Relaxed structures from a DFT study of SiH3 adsorbed on bare Co(0001)

They can include metastable forms and reference structures, such as a clean host or a free molecule. Learned potentials proposed many of the starting structures, and made any amorphous part.

A slab (64 Co, 3 H and 1 Si atoms, net moment 115 μB), relaxed in r2SCAN+rVV10 with the first 32 atoms held:
68
Lattice="9.8533 0 0 -4.9267 8.5332 0 0 0 23" pbc="T T F"
Co 0 1.422 5
Co 2.463 1.422 5
Co 4.927 1.422 5
Co 7.39 1.422 5
Co -1.232 3.555 5
Co 1.232 3.555 5
Co 3.695 3.555 5
Co 6.158 3.555 5
Co -2.463 5.689 5
Co 0 5.689 5
Co 2.463 5.689 5
Co 4.927 5.689 5
Co -3.695 7.822 5
Co -1.232 7.822 5
Co 1.232 7.822 5
Co 3.695 7.822 5
Co 1.232 0.711 7.001
Co 3.695 0.711 7.001
Co 6.158 0.711 7.001
Co 8.622 0.711 7.001
Co 0 2.844 7.001
Co 2.463 2.844 7.001
Co 4.927 2.844 7.001
Co 7.39 2.844 7.001
Co -1.232 4.978 7.001
Co 1.232 4.978 7.001
Co 3.695 4.978 7.001
Co 6.158 4.978 7.001
Co -2.463 7.111 7.001
Co 0 7.111 7.001
Co 2.463 7.111 7.001
Co 4.927 7.111 7.001
Co 7.348 1.451 9.047
Co 3.661 3.58 9.048
Co -0.025 1.44 9.079
Co 2.418 1.443 9.071
Co 4.889 1.447 9.058
Co -1.265 3.577 9.058
Co 1.192 3.585 9.058
Co 6.123 3.583 9.058
Co -2.502 5.715 9.058
Co -0.04 5.716 9.056
Co 2.423 5.715 9.057
Co 4.89 5.725 9.071
Co -1.27 7.849 9.058
Co 1.201 7.847 9.058
Co 3.671 7.842 9.079
Co -3.746 7.856 9.112
Co 3.68 0.735 10.982
Co 6.134 0.737 10.98
Co 8.559 0.754 11.004
Co -0.042 2.875 10.999
Co 2.436 2.889 10.976
Co 4.897 2.868 10.979
Co 7.36 2.862 10.98
Co -1.258 4.995 10.977
Co 1.198 5.003 10.98
Co 3.648 4.989 10.976
Co 6.135 4.988 10.982
Co -2.466 7.119 10.985
Co -0.023 7.135 10.977
Co 2.422 7.141 10.999
Co 1.256 0.774 11.095
Co 4.89 7.068 11.095
H 1.496 0.65 12.701
H 5.117 6.922 12.701
Si 9.773 0.053 12.769
H 9.566 0.172 14.232

A slab (64 Co, 3 H and 1 Si atoms, net moment 114.8 μB), relaxed in r2SCAN+rVV10 with the first 32 atoms held:
68
Lattice="9.8533 0 0 -4.9267 8.5332 0 0 0 23" pbc="T T F"
Co 0 1.422 5
Co 2.463 1.422 5
Co 4.927 1.422 5
Co 7.39 1.422 5
Co -1.232 3.555 5
Co 1.232 3.555 5
Co 3.695 3.555 5
Co 6.158 3.555 5
Co -2.463 5.689 5
Co 0 5.689 5
Co 2.463 5.689 5
Co 4.927 5.689 5
Co -3.695 7.822 5
Co -1.232 7.822 5
Co 1.232 7.822 5
Co 3.695 7.822 5
Co 1.232 0.711 7.001
Co 3.695 0.711 7.001
Co 6.158 0.711 7.001
Co 8.622 0.711 7.001
Co 0 2.844 7.001
Co 2.463 2.844 7.001
Co 4.927 2.844 7.001
Co 7.39 2.844 7.001
Co -1.232 4.978 7.001
Co 1.232 4.978 7.001
Co 3.695 4.978 7.001
Co 6.158 4.978 7.001
Co -2.463 7.111 7.001
Co 0 7.111 7.001
Co 2.463 7.111 7.001
Co 4.927 7.111 7.001
Co 2.428 1.452 9.044
Co -3.739 7.838 9.044
Co 4.89 1.448 9.056
Co 7.355 1.441 9.067
Co -0.048 1.45 9.115
Co -1.265 3.577 9.067
Co 1.185 3.569 9.069
Co 3.65 3.579 9.067
Co 6.118 3.579 9.057
Co -2.504 5.708 9.055
Co -0.04 5.713 9.059
Co 2.427 5.71 9.052
Co 4.885 5.716 9.067
Co -1.278 7.849 9.06
Co 1.191 7.845 9.059
Co 3.66 7.856 9.069
Co 1.253 0.699 10.997
Co 3.664 0.729 10.981
Co 6.104 0.724 10.983
Co 2.431 2.845 10.991
Co 4.887 2.863 10.982
Co 7.347 2.869 10.968
Co -1.27 5.018 10.983
Co 1.207 5.013 10.978
Co 3.662 4.997 10.985
Co 6.123 5.003 10.982
Co -2.494 7.13 10.98
Co -0.037 7.133 10.982
Co 2.421 7.115 10.978
Co 4.91 7.139 10.991
Co 8.521 0.695 11.086
Co -0.036 2.94 11.088
H 8.322 0.812 12.698
H -0.23 3.051 12.7
Si 0.045 1.394 12.754
H 0.264 1.266 14.213

A slab (64 Co, 3 H and 1 Si atoms, net moment 114.9 μB), relaxed in r2SCAN+rVV10 with the first 32 atoms held:
68
Lattice="9.8533 0 0 -4.9267 8.5332 0 0 0 23" pbc="T T F"
Co 0 1.422 5
Co 2.463 1.422 5
Co 4.927 1.422 5
Co 7.39 1.422 5
Co -1.232 3.555 5
Co 1.232 3.555 5
Co 3.695 3.555 5
Co 6.158 3.555 5
Co -2.463 5.689 5
Co 0 5.689 5
Co 2.463 5.689 5
Co 4.927 5.689 5
Co -3.695 7.822 5
Co -1.232 7.822 5
Co 1.232 7.822 5
Co 3.695 7.822 5
Co 1.232 0.711 7.001
Co 3.695 0.711 7.001
Co 6.158 0.711 7.001
Co 8.622 0.711 7.001
Co 0 2.844 7.001
Co 2.463 2.844 7.001
Co 4.927 2.844 7.001
Co 7.39 2.844 7.001
Co -1.232 4.978 7.001
Co 1.232 4.978 7.001
Co 3.695 4.978 7.001
Co 6.158 4.978 7.001
Co -2.463 7.111 7.001
Co 0 7.111 7.001
Co 2.463 7.111 7.001
Co 4.927 7.111 7.001
Co -2.507 5.705 9.045
Co -1.268 7.852 9.045
Co -0.034 1.443 9.067
Co 2.417 1.435 9.068
Co 4.881 1.445 9.067
Co 7.349 1.446 9.058
Co -1.273 3.574 9.055
Co 1.191 3.579 9.059
Co 3.658 3.577 9.052
Co 6.115 3.583 9.067
Co -0.047 5.716 9.06
Co 2.422 5.712 9.059
Co 4.891 5.722 9.068
Co -3.744 7.85 9.115
Co 1.194 7.848 9.055
Co 3.659 7.841 9.067
Co 3.662 0.711 10.991
Co 6.117 0.73 10.982
Co 8.578 0.736 10.968
Co -0.039 2.885 10.983
Co 2.438 2.88 10.977
Co 4.893 2.864 10.984
Co 7.353 2.87 10.982
Co -1.263 4.996 10.98
Co 1.193 5 10.982
Co 3.651 4.982 10.977
Co 6.141 5.006 10.991
Co -2.443 7.099 10.998
Co -0.032 7.129 10.98
Co 2.408 7.124 10.983
Co 1.195 0.806 11.086
Co 4.826 7.095 11.086
H 0.994 0.923 12.699
H 4.624 7.21 12.699
Si -3.654 7.798 12.754
H -3.437 7.672 14.214

A slab (64 Co, 3 H and 1 Si atoms, net moment 114.7 μB), relaxed in r2SCAN+rVV10 with the first 32 atoms held:
68
Lattice="9.8533 0 0 -4.9267 8.5332 0 0 0 23" pbc="T T F"
Co 0 1.422 5
Co 2.463 1.422 5
Co 4.927 1.422 5
Co 7.39 1.422 5
Co -1.232 3.555 5
Co 1.232 3.555 5
Co 3.695 3.555 5
Co 6.158 3.555 5
Co -2.463 5.689 5
Co 0 5.689 5
Co 2.463 5.689 5
Co 4.927 5.689 5
Co -3.695 7.822 5
Co -1.232 7.822 5
Co 1.232 7.822 5
Co 3.695 7.822 5
Co 1.232 0.711 7.001
Co 3.695 0.711 7.001
Co 6.158 0.711 7.001
Co 8.622 0.711 7.001
Co 0 2.844 7.001
Co 2.463 2.844 7.001
Co 4.927 2.844 7.001
Co 7.39 2.844 7.001
Co -1.232 4.978 7.001
Co 1.232 4.978 7.001
Co 3.695 4.978 7.001
Co 6.158 4.978 7.001
Co -2.463 7.111 7.001
Co 0 7.111 7.001
Co 2.463 7.111 7.001
Co 4.927 7.111 7.001
Co -3.724 7.847 9.046
Co 3.645 7.85 9.047
Co -0.041 1.449 9.059
Co 2.429 1.448 9.05
Co 4.889 1.442 9.057
Co 7.348 1.447 9.054
Co -1.276 3.587 9.058
Co 1.194 3.585 9.055
Co 3.664 3.584 9.05
Co 6.114 3.587 9.055
Co -2.515 5.714 9.079
Co -0.04 5.712 9.06
Co 2.436 5.712 9.075
Co 4.887 5.723 9.114
Co -1.272 7.841 9.068
Co 1.193 7.839 9.069
Co 3.662 0.726 10.976
Co 6.127 0.723 10.976
Co 1.217 0.774 10.978
Co 8.573 0.776 10.984
Co 4.898 2.823 10.989
Co -0.034 2.884 10.977
Co 2.431 2.87 10.972
Co 7.356 2.872 10.972
Co -1.272 5 10.989
Co 1.205 4.997 10.988
Co -2.501 7.109 11.002
Co -0.034 7.121 10.987
Co 2.432 7.104 11.002
Co 4.891 7.296 11.014
Co 3.639 4.969 11.088
Co 6.142 4.98 11.102
H 4.903 4.174 12.063
H 4.793 7.84 12.48
Si 4.859 6.03 12.717
H 4.856 5.967 14.196

A slab (64 Co, 3 H and 1 Si atoms, net moment 102.9 μB), relaxed in rev-vdW-DF2 with the first 32 atoms held:
68
Lattice="9.8918 0 0 -4.9459 8.5665 0 0 0 23.0897" pbc="T T F"
Co 0 1.428 5.019
Co 2.473 1.428 5.019
Co 4.946 1.428 5.019
Co 7.419 1.428 5.019
Co -1.237 3.569 5.019
Co 1.237 3.569 5.019
Co 3.709 3.569 5.019
Co 6.182 3.569 5.019
Co -2.473 5.711 5.019
Co 0 5.711 5.019
Co 2.473 5.711 5.019
Co 4.946 5.711 5.019
Co -3.709 7.853 5.019
Co -1.237 7.853 5.019
Co 1.237 7.853 5.019
Co 3.709 7.853 5.019
Co 1.237 0.714 7.028
Co 3.709 0.714 7.028
Co 6.182 0.714 7.028
Co 8.656 0.714 7.028
Co 0 2.855 7.028
Co 2.473 2.855 7.028
Co 4.946 2.855 7.028
Co 7.419 2.855 7.028
Co -1.237 4.997 7.028
Co 1.237 4.997 7.028
Co 3.709 4.997 7.028
Co 6.182 4.997 7.028
Co -2.473 7.139 7.028
Co 0 7.139 7.028
Co 2.473 7.139 7.028
Co 4.946 7.139 7.028
Co 7.418 1.428 9.04
Co 0.014 1.417 9.076
Co 2.476 1.42 9.062
Co 4.949 1.423 9.07
Co -1.229 3.561 9.069
Co 1.242 3.566 9.067
Co 3.716 3.566 9.065
Co 6.188 3.569 9.07
Co -2.466 5.705 9.067
Co 0.007 5.707 9.067
Co 2.478 5.708 9.068
Co 4.954 5.712 9.062
Co -1.228 7.849 9.067
Co 1.247 7.85 9.069
Co 3.726 7.846 9.076
Co -3.712 7.854 9.086
Co 3.732 0.711 11.012
Co 6.188 0.712 11.009
Co 8.611 0.739 11.004
Co -0.003 2.859 11.023
Co 2.482 2.868 11.004
Co 4.952 2.852 11.011
Co 7.424 2.851 11.009
Co -1.226 4.989 11.009
Co 1.24 4.995 11.009
Co 3.703 4.983 11.004
Co 6.196 4.979 11.012
Co -2.442 7.121 11.002
Co 0.013 7.133 11.009
Co 2.468 7.14 11.023
Co 1.296 0.745 11.079
Co 4.949 7.071 11.079
Si 9.829 0.036 12.74
H 1.548 0.675 12.659
H 5.136 6.889 12.659
H 9.7 0.111 14.225

A slab (64 Co, 3 H and 1 Si atoms, net moment 105.1 μB), relaxed in vdW-DF2 with the first 32 atoms held:
68
Lattice="10.2031 0 0 -5.1016 8.8362 0 0 0 23.8165" pbc="T T F"
Co 0 1.472 5.178
Co 2.55 1.472 5.178
Co 5.102 1.472 5.178
Co 7.652 1.472 5.178
Co -1.276 3.681 5.178
Co 1.276 3.681 5.178
Co 3.826 3.681 5.178
Co 6.377 3.681 5.178
Co -2.55 5.891 5.178
Co 0 5.891 5.178
Co 2.55 5.891 5.178
Co 5.102 5.891 5.178
Co -3.826 8.1 5.178
Co -1.276 8.1 5.178
Co 1.276 8.1 5.178
Co 3.826 8.1 5.178
Co 1.276 0.736 7.25
Co 3.826 0.736 7.25
Co 6.377 0.736 7.25
Co 8.928 0.736 7.25
Co 0 2.945 7.25
Co 2.55 2.945 7.25
Co 5.102 2.945 7.25
Co 7.652 2.945 7.25
Co -1.276 5.155 7.25
Co 1.276 5.155 7.25
Co 3.826 5.155 7.25
Co 6.377 5.155 7.25
Co -2.55 7.363 7.25
Co 0 7.363 7.25
Co 2.55 7.363 7.25
Co 5.102 7.363 7.25
Co 7.663 1.466 9.33
Co 3.842 3.672 9.344
Co -2.537 5.879 9.348
Co -1.259 8.093 9.349
Co 0.024 1.453 9.379
Co 2.553 1.455 9.361
Co 5.115 1.465 9.354
Co -1.261 3.668 9.35
Co 1.289 3.675 9.351
Co 6.39 3.673 9.354
Co 0.015 5.882 9.354
Co 2.563 5.882 9.351
Co 5.118 5.897 9.361
Co -3.826 8.099 9.401
Co 1.294 8.094 9.351
Co 3.855 8.089 9.379
Co 3.862 0.727 11.346
Co 6.392 0.73 11.349
Co 7.665 2.934 11.349
Co 2.571 2.959 11.341
Co 3.824 5.129 11.341
Co 6.403 5.127 11.346
Co -2.499 7.333 11.332
Co 8.893 0.756 11.374
Co 5.116 2.936 11.352
Co 0.001 2.959 11.353
Co -1.257 5.14 11.351
Co 1.285 5.148 11.353
Co 0.021 7.354 11.351
Co 2.539 7.355 11.353
Co 1.345 0.775 11.465
Co 5.102 7.283 11.465
Si 10.1 0.058 13.192
H 1.421 0.632 13.161
H 5.264 7.288 13.161
H 9.796 0.234 14.632

A slab (64 Co, 3 H and 1 Si atoms, net moment 107.6 μB), relaxed in RPBE with the first 32 atoms held:
68
Lattice="10.0524 0 0 -5.0262 8.7056 0 0 0 23.4646" pbc="T T F"
Co 0 1.451 5.101
Co 2.513 1.451 5.101
Co 5.027 1.451 5.101
Co 7.539 1.451 5.101
Co -1.257 3.627 5.101
Co 1.257 3.627 5.101
Co 3.77 3.627 5.101
Co 6.282 3.627 5.101
Co -2.513 5.804 5.101
Co 0 5.804 5.101
Co 2.513 5.804 5.101
Co 5.026 5.804 5.101
Co -3.77 7.98 5.101
Co -1.257 7.98 5.101
Co 1.257 7.98 5.101
Co 3.77 7.98 5.101
Co 1.257 0.725 7.142
Co 3.77 0.725 7.142
Co 6.282 0.725 7.142
Co 8.796 0.725 7.142
Co 0 2.901 7.142
Co 2.513 2.901 7.142
Co 5.027 2.901 7.142
Co 7.539 2.901 7.142
Co -1.257 5.079 7.142
Co 1.257 5.079 7.142
Co 3.77 5.079 7.142
Co 6.282 5.079 7.142
Co -2.513 7.255 7.142
Co 0 7.255 7.142
Co 2.513 7.255 7.142
Co 5.027 7.255 7.142
Co 0.011 1.441 9.235
Co 2.508 1.444 9.221
Co 5.027 1.449 9.22
Co 7.535 1.453 9.199
Co -1.253 3.621 9.222
Co 1.257 3.627 9.22
Co 3.771 3.626 9.213
Co 6.284 3.627 9.22
Co -2.511 5.801 9.22
Co 0.002 5.802 9.22
Co 2.513 5.803 9.22
Co 5.029 5.81 9.221
Co -1.253 7.979 9.22
Co 1.264 7.98 9.222
Co 3.783 7.975 9.234
Co -3.777 7.984 9.25
Co 3.791 0.722 11.185
Co 6.287 0.725 11.184
Co 8.754 0.749 11.192
Co -0.007 2.907 11.2
Co 2.521 2.916 11.178
Co 5.031 2.899 11.182
Co 7.542 2.897 11.184
Co -1.247 5.07 11.184
Co 1.258 5.077 11.184
Co 3.761 5.064 11.178
Co 6.296 5.061 11.185
Co -2.481 7.235 11.181
Co 0.012 7.249 11.184
Co 2.505 7.257 11.2
Co 1.314 0.757 11.271
Co 5.027 7.188 11.271
H 1.53 0.657 12.884
H 5.225 7.052 12.883
Si 9.988 0.037 12.952
H 9.835 0.126 14.438

The free adsorbate (3 H and 1 Si atoms, net moment 1 μB), relaxed in rev-vdW-DF2:
4
pbc="F F F"
Si -0.301 -0.032 -0.169
H 0.731 -0.817 -0.906
H 0.058 1.415 -0.134
H -0.489 -0.566 1.21

The free adsorbate (3 H and 1 Si atoms, net moment 1 μB), relaxed in vdW-DF2:
4
pbc="F F F"
Si -0.3 -0.032 -0.169
H 0.727 -0.812 -0.901
H 0.058 1.406 -0.133
H -0.486 -0.563 1.203

The free adsorbate (3 H and 1 Si atoms, net moment 1 μB), relaxed in RPBE:
4
pbc="F F F"
Si -0.297 -0.032 -0.167
H 0.733 -0.821 -0.912
H 0.057 1.422 -0.136
H -0.493 -0.569 1.215
